Relaxed point defects in LaSbOSe2 (P21/m)

Each is one defect in a periodic cell, named by the atoms that it adds and removes. Nearby atoms may have rearranged, and its site needn't be the most stable one. Unless it was free, the lattice is the bulk crystal's, which may come from another functional.

One O vacancy (La32O31Sb32Se64, charge +2), relaxed in r2SCAN+rVV10:
159
Lattice="8.0268 0 14.4693 -16.5876 0 0.0117 -8.2938 -16.2721 0.0058" pbc="T T T"
O -13.481 -15.253 0.014
O -19.842 -13.364 0.015
O -17.676 -11.238 0.023
O -13.478 -11.202 0.014
O -9.279 -11.24 0.005
O -19.707 -9.159 0.014
O -17.626 -7.119 0.017
O -13.476 -7.142 0.014
O -9.33 -7.119 0.012
O -5.184 -7.097 0.007
O -9.382 -3 0.016
O -5.185 -3.034 0.007
O -11.547 -0.873 0.011
O -17.628 -15.253 0.084
O -9.333 -15.255 0.067
La -11.445 -15.254 1.243
La -19.724 -11.196 1.228
La -15.552 -11.196 1.229
La -11.401 -11.198 1.22
La -7.235 -11.197 1.213
La -15.554 -7.128 1.234
La -11.399 -7.128 1.233
La -7.259 -7.11 1.229
La -3.109 -7.109 1.227
La -15.528 -3.042 1.218
La -11.43 -3.042 1.222
La -7.258 -3.038 1.223
La -3.107 -3.039 1.213
La -15.515 -15.25 1.254
La -19.518 -15.254 1.417
La -7.446 -15.256 1.407
Se -21.773 -13.273 2.708
Se -17.633 -9.166 2.747
Se -13.47 -9.16 2.75
Se -9.311 -9.169 2.736
Se -5.183 -9.169 2.731
Se -17.605 -5.068 2.742
Se -13.477 -5.065 2.735
Se -9.335 -5.067 2.74
Se -5.174 -5.073 2.744
Se -13.481 -0.964 2.703
Se -17.591 -13.199 2.784
Se -13.469 -13.211 2.766
Se -9.366 -13.192 2.768
Se -9.297 -1.038 2.776
Se -5.177 -1.023 2.76
Se -1.074 -1.043 2.76
Sb -17.579 -13.216 5.345
Sb -13.437 -13.22 5.311
Sb -9.302 -13.212 5.328
Sb -5.151 -13.231 5.265
Sb -9.291 -9.154 5.277
Sb -5.148 -9.157 5.275
Sb -17.596 -9.146 5.287
Sb -13.442 -9.141 5.288
Sb -13.443 -5.077 5.28
Sb -9.3 -5.089 5.28
Sb -5.146 -5.093 5.282
Sb -0.997 -5.081 5.271
Sb -13.444 -1.004 5.273
Sb -9.287 -1.019 5.338
Sb -5.147 -1.016 5.303
Sb -1.008 -1.023 5.321
Se -19.974 -15.252 5.606
Se -7.537 -15.251 5.604
Se -7.533 -11.189 5.64
Se -3.394 -11.2 5.598
Se -15.83 -7.117 5.645
Se -11.682 -7.108 5.637
Se -7.536 -7.114 5.636
Se -3.388 -7.122 5.634
Se -11.686 -3.032 5.603
Se 0.761 -3.042 5.636
Se -15.823 -15.254 5.67
Se -11.683 -15.254 5.681
Se -15.835 -11.181 5.671
Se -11.685 -11.181 5.671
Se -7.542 -3.048 5.667
Se -3.391 -3.045 5.664
Se -9.33 -13.228 8.839
Se -5.168 -13.231 8.819
Se -9.324 -9.158 8.828
Se -5.167 -9.167 8.832
Se -1.024 -9.152 8.827
Se -13.461 -9.146 8.848
Se -13.46 -5.075 8.839
Se -9.314 -5.089 8.833
Se -5.166 -5.096 8.84
Se -1.029 -5.084 8.824
Se -1.037 -1.015 8.829
Se 3.125 -1.011 8.812
Se -17.59 -13.231 8.865
Se -13.469 -13.216 8.888
Se -9.298 -1.009 8.861
Se -5.176 -1.028 8.883
Sb -15.82 -15.255 9.199
Sb -11.726 -15.256 9.228
Sb -7.566 -15.256 9.195
Sb -3.413 -15.256 9.18
Sb -15.85 -11.178 9.169
Sb -11.702 -11.171 9.17
Sb -7.565 -11.191 9.2
Sb -3.411 -11.194 9.189
Sb -11.703 -7.107 9.196
Sb -7.558 -7.127 9.191
Sb -3.409 -7.133 9.189
Sb 0.735 -7.113 9.186
Sb -7.556 -3.06 9.162
Sb -3.408 -3.069 9.165
Sb -11.706 -3.044 9.194
Sb 0.729 -3.047 9.194
Se -7.555 -15.256 11.739
Se -3.363 -15.257 11.726
Se -11.653 -11.161 11.73
Se -7.546 -11.204 11.741
Se -3.36 -11.207 11.73
Se 0.754 -11.159 11.719
Se -11.662 -7.104 11.736
Se -7.536 -7.138 11.733
Se -3.368 -7.137 11.73
Se 0.759 -7.104 11.728
Se -7.536 -3.077 11.724
Se -3.354 -3.077 11.724
Se 0.743 -3.028 11.735
Se 4.929 -3.03 11.723
Se -15.772 -15.256 11.77
Se -11.732 -15.256 11.793
La -13.743 -13.056 13.099
La -5.448 -1.184 13.093
La -5.449 -13.221 13.241
La -13.741 -9.098 13.244
La -5.446 -5.142 13.237
La 2.845 -5.064 13.245
La 2.844 -1.013 13.236
La -9.609 -13.241 13.267
La -1.29 -13.246 13.25
La -9.604 -9.157 13.268
La -5.446 -9.174 13.251
La -1.292 -9.155 13.256
La -9.587 -5.084 13.261
La -1.307 -5.082 13.261
La -9.584 -0.994 13.256
La -1.314 -0.994 13.263
O -13.746 -11.187 14.426
O -5.451 -3.053 14.42
O 0.918 -13.372 14.472
O -7.535 -13.231 14.466
O -3.363 -13.233 14.456
O -7.534 -9.173 14.471
O -3.359 -9.173 14.466
O 0.783 -9.159 14.47
O -7.51 -5.08 14.474
O -3.384 -5.079 14.476
O 0.76 -5.064 14.466
O 4.933 -5.065 14.459
O -9.547 -3 14.48
O 0.759 -1.002 14.464
O 4.931 -1.004 14.451
O -7.375 -0.868 14.477

Se in place of one Sb atom (La32O32Sb31Se65, charge +1), relaxed in r2SCAN+rVV10:
160
Lattice="8.0268 0 14.4693 -16.5876 0 0.0117 -8.2938 -16.2721 0.0058" pbc="T T T"
O -21.778 -15.254 0.019
O -9.344 -15.253 0.009
O -21.779 -11.187 0.022
O -13.483 -11.188 0.01
O -9.339 -11.188 0.015
O -17.631 -7.116 0.013
O -13.484 -7.119 0.012
O -9.337 -7.118 0.011
O -5.19 -7.116 0.009
O -13.485 -3.051 0.013
O -9.34 -3.052 0.006
O -17.632 -3.048 0.017
O -5.189 -3.048 0.003
La -19.705 -15.252 1.233
La -15.559 -15.253 1.206
La -11.418 -15.253 1.215
La -7.267 -15.254 1.224
La -19.708 -11.182 1.24
La -15.559 -11.19 1.22
La -11.409 -11.182 1.233
La -7.265 -11.186 1.231
La -15.558 -7.117 1.232
La -11.411 -7.118 1.232
La -7.264 -7.117 1.23
La -3.116 -7.116 1.225
La -15.559 -3.05 1.234
La -11.415 -3.054 1.233
La -3.114 -3.053 1.225
La -7.264 -3.045 1.214
Se -17.621 -13.225 2.735
Se -13.486 -13.226 2.732
Se -17.625 -9.152 2.748
Se -13.488 -9.153 2.745
Se -5.19 -9.15 2.74
Se -13.483 -5.085 2.744
Se -9.331 -5.08 2.742
Se -5.189 -5.078 2.739
Se -9.328 -1.01 2.729
Se -5.192 -1.009 2.726
Se -21.778 -13.228 2.756
Se -9.331 -13.233 2.758
Se -9.335 -9.151 2.751
Se -17.625 -5.083 2.753
Se -13.485 -1.009 2.752
Se -1.041 -1.005 2.752
Sb -17.597 -13.22 5.276
Sb -13.457 -13.22 5.273
Sb -9.302 -13.228 5.294
Sb -5.156 -13.224 5.285
Sb -17.597 -9.151 5.287
Sb -13.452 -9.152 5.285
Sb -9.304 -9.151 5.289
Sb -5.155 -9.154 5.277
Sb -13.45 -5.081 5.282
Sb -9.303 -5.082 5.28
Sb -5.158 -5.083 5.278
Sb -1.01 -5.085 5.279
Sb -13.451 -1.013 5.293
Sb -9.303 -1.013 5.27
Sb -5.162 -1.013 5.266
Sb -1.013 -1.012 5.288
Se -19.986 -15.253 5.649
Se -15.84 -15.252 5.646
Se -11.701 -15.252 5.649
Se -15.842 -11.186 5.645
Se -11.699 -11.186 5.639
Se -3.4 -11.188 5.631
Se -15.838 -7.115 5.648
Se -11.693 -7.115 5.644
Se -7.545 -7.117 5.643
Se -3.4 -7.117 5.637
Se -11.695 -3.047 5.638
Se -7.549 -3.046 5.64
Se -3.406 -3.047 5.64
Se 0.743 -3.045 5.649
Se -7.56 -15.257 5.728
Se -7.548 -11.188 5.654
Se -17.616 -13.229 8.827
Se -13.458 -13.217 8.822
Se -5.197 -13.223 8.83
Se -13.393 -9.19 8.805
Se -5.194 -9.183 8.807
Se -1.009 -9.17 8.81
Se -9.272 -9.114 8.823
Se -13.485 -5.065 8.82
Se -9.303 -5.072 8.821
Se -5.098 -5.059 8.803
Se -0.994 -5.131 8.814
Se -9.324 -1.013 8.818
Se -5.161 -1.021 8.813
Se 3.092 -1.018 8.829
Se -9.354 -13.253 8.9
Se -1.115 -1.036 8.89
Sb -15.877 -15.255 9.197
Sb -11.716 -15.254 9.188
Sb -3.45 -15.257 9.185
Sb -15.851 -11.205 9.196
Sb -11.682 -11.236 9.202
Sb -3.436 -11.229 9.175
Sb -7.493 -11.135 9.201
Sb 0.749 -7.156 9.182
Sb -11.685 -7.105 9.194
Sb -7.54 -7.079 9.189
Sb -3.388 -7.121 9.187
Sb 0.767 -3.082 9.198
Sb -11.733 -3.01 9.182
Sb -7.56 -3.03 9.19
Sb -3.38 -2.992 9.196
Se -7.868 -15.242 9.316
Se -7.587 -15.254 11.62
Se -15.825 -15.257 11.732
Se -11.685 -15.257 11.727
Se -3.394 -15.257 11.722
Se -11.681 -11.176 11.731
Se -7.524 -11.174 11.726
Se -3.383 -11.179 11.717
Se 0.765 -11.186 11.722
Se -11.676 -7.125 11.725
Se -7.521 -7.119 11.725
Se -3.382 -7.12 11.718
Se 0.772 -7.127 11.719
Se -3.385 -3.058 11.724
Se 0.764 -3.056 11.724
Se 4.91 -3.051 11.711
Se -7.528 -3.046 11.726
La -5.435 -13.198 13.244
La 2.859 -1.036 13.239
La -13.755 -13.218 13.265
La -9.625 -13.204 13.257
La -1.306 -13.217 13.25
La -13.752 -9.151 13.272
La -1.305 -9.154 13.257
La -9.602 -9.145 13.262
La -5.451 -9.149 13.259
La -9.599 -5.081 13.257
La -5.457 -5.086 13.258
La -1.307 -5.093 13.257
La 2.844 -5.089 13.252
La -9.601 -1.017 13.256
La -5.46 -1.017 13.26
La -1.332 -1.031 13.252
O -5.471 -15.253 14.43
O -7.53 -13.229 14.422
O 0.764 -1.005 14.417
O -9.603 -15.253 14.455
O -11.678 -13.217 14.471
O -3.383 -13.217 14.464
O 0.763 -13.22 14.463
O -9.607 -11.185 14.48
O -11.674 -9.151 14.472
O -7.528 -9.154 14.466
O -3.38 -9.152 14.467
O 0.764 -9.153 14.468
O -7.529 -5.083 14.468
O -3.381 -5.084 14.464
O 0.767 -5.082 14.461
O 4.915 -5.083 14.459
O -7.531 -1.016 14.469
O -3.384 -1.018 14.467
O 4.91 -1.017 14.458

Sb in place of one Se atom (La32O32Sb33Se63, charge -1), relaxed in r2SCAN+rVV10:
160
Lattice="8.0268 0 14.4693 -16.5876 0 0.0117 -8.2938 -16.2721 0.0058" pbc="T T T"
O -17.635 -15.255 0.03
O -13.477 -15.255 0.026
O -15.553 -13.213 0.017
O -17.629 -11.184 0.016
O -13.482 -11.185 0.014
O -17.629 -7.118 0.014
O -13.482 -7.118 0.009
O -9.336 -7.119 0.008
O -9.335 -3.054 0.01
O -5.189 -3.052 0.007
O -7.259 -1.024 0.012
La -19.707 -15.255 1.229
La -15.555 -15.254 1.236
La -11.403 -15.254 1.227
La -7.263 -15.256 1.201
La -19.702 -11.185 1.234
La -15.556 -11.182 1.237
La -11.405 -11.189 1.228
La -7.263 -11.188 1.217
La -15.556 -7.116 1.234
La -11.409 -7.119 1.23
La -7.261 -7.119 1.225
La -3.115 -7.118 1.224
La -11.408 -3.053 1.228
La -7.262 -3.056 1.23
La -15.557 -3.05 1.223
La -3.114 -3.047 1.222
Se -21.781 -13.233 2.728
Se -9.318 -13.224 2.715
Se -13.481 -9.15 2.745
Se -9.333 -9.152 2.74
Se -5.186 -9.147 2.736
Se -17.624 -5.082 2.745
Se -13.477 -5.09 2.744
Se -9.339 -5.089 2.749
Se -5.189 -5.086 2.738
Se -13.486 -1.006 2.724
Se -9.333 -1.017 2.748
Se -5.186 -1.016 2.746
Se -1.028 -1.012 2.707
Se -17.626 -13.219 2.752
Se -13.479 -13.22 2.75
Se -17.632 -9.15 2.757
Sb -5.186 -13.277 5.255
Sb -17.604 -13.205 5.295
Sb -13.453 -13.223 5.296
Sb -9.289 -13.166 5.266
Sb -17.64 -9.16 5.306
Sb -5.115 -9.153 5.285
Sb -13.467 -9.148 5.292
Sb -9.291 -9.146 5.288
Sb -13.418 -5.079 5.293
Sb -9.343 -5.077 5.298
Sb -5.172 -5.083 5.286
Sb -0.987 -5.088 5.281
Sb -0.992 -1.063 5.256
Sb -13.47 -0.973 5.264
Sb -9.31 -1.031 5.29
Sb -5.159 -1.012 5.291
Se -19.986 -15.253 5.646
Se -15.85 -15.253 5.642
Se -11.703 -15.254 5.638
Se -15.854 -11.181 5.647
Se -11.724 -11.164 5.631
Se -7.517 -11.182 5.63
Se -3.338 -11.116 5.62
Se -15.841 -7.085 5.635
Se -11.679 -7.139 5.639
Se -7.558 -7.142 5.633
Se -3.381 -7.09 5.632
Se -11.64 -3.104 5.634
Se -7.558 -3.053 5.637
Se -3.43 -3.07 5.625
Se 0.783 -3.044 5.62
Sb -7.417 -15.251 5.938
Se -17.619 -13.223 8.846
Se -13.468 -13.225 8.84
Se -13.47 -9.155 8.837
Se -9.324 -9.157 8.835
Se -1.035 -9.155 8.826
Se -5.177 -9.15 8.827
Se -13.47 -5.091 8.835
Se -9.328 -5.086 8.832
Se -5.175 -5.087 8.837
Se -1.028 -5.085 8.83
Se -9.325 -1.017 8.833
Se -5.174 -1.016 8.829
Se 3.104 -1.015 8.847
Se -9.325 -13.22 8.884
Se -5.188 -13.227 8.862
Se -1.031 -1.021 8.872
Sb -15.857 -15.257 9.187
Sb -11.703 -15.256 9.188
Sb -7.542 -15.255 9.207
Sb -3.43 -15.257 9.191
Sb -15.861 -11.188 9.184
Sb -11.71 -11.188 9.183
Sb -7.568 -11.194 9.198
Sb -3.422 -11.182 9.17
Sb -11.71 -7.122 9.185
Sb -7.565 -7.123 9.176
Sb -3.416 -7.119 9.181
Sb 0.729 -7.119 9.17
Sb -11.715 -3.056 9.175
Sb -7.567 -3.05 9.177
Sb -3.416 -3.05 9.177
Sb 0.725 -3.045 9.19
Se -15.822 -15.259 11.726
Se -11.677 -15.259 11.73
Se -3.378 -15.258 11.729
Se -11.675 -11.18 11.727
Se -7.526 -11.175 11.739
Se -3.384 -11.182 11.715
Se 0.764 -11.181 11.714
Se -11.672 -7.122 11.727
Se -7.529 -7.122 11.72
Se -3.379 -7.122 11.722
Se 0.765 -7.123 11.714
Se -7.53 -3.054 11.719
Se -3.38 -3.055 11.721
Se 0.766 -3.061 11.731
Se 4.909 -3.052 11.709
Se -7.54 -15.255 11.796
La -13.742 -13.218 13.25
La -1.308 -13.218 13.242
La -1.306 -9.15 13.249
La 2.842 -5.083 13.248
La -9.602 -1.02 13.248
La -5.447 -1.021 13.244
La -9.592 -13.226 13.259
La -5.46 -13.226 13.257
La -13.744 -9.151 13.258
La -9.598 -9.153 13.258
La -5.452 -9.154 13.256
La -9.599 -5.087 13.254
La -5.451 -5.087 13.251
La -1.304 -5.085 13.252
La -1.297 -1.012 13.253
La 2.834 -1.012 13.251
O 0.77 -13.217 14.442
O -7.524 -1.022 14.448
O -13.747 -15.256 14.467
O -1.309 -15.255 14.46
O -11.673 -13.219 14.468
O -3.379 -13.22 14.459
O -13.748 -11.186 14.481
O -1.309 -11.184 14.467
O -11.672 -9.152 14.467
O -3.378 -9.152 14.464
O 0.769 -9.152 14.456
O -7.526 -9.149 14.47
O 2.84 -7.118 14.471
O -7.525 -5.086 14.462
O -3.379 -5.086 14.461
O 0.768 -5.087 14.462
O 4.915 -5.085 14.457
O -9.603 -3.054 14.473
O -5.454 -3.053 14.475
O -3.379 -1.02 14.462
O 4.915 -1.017 14.454
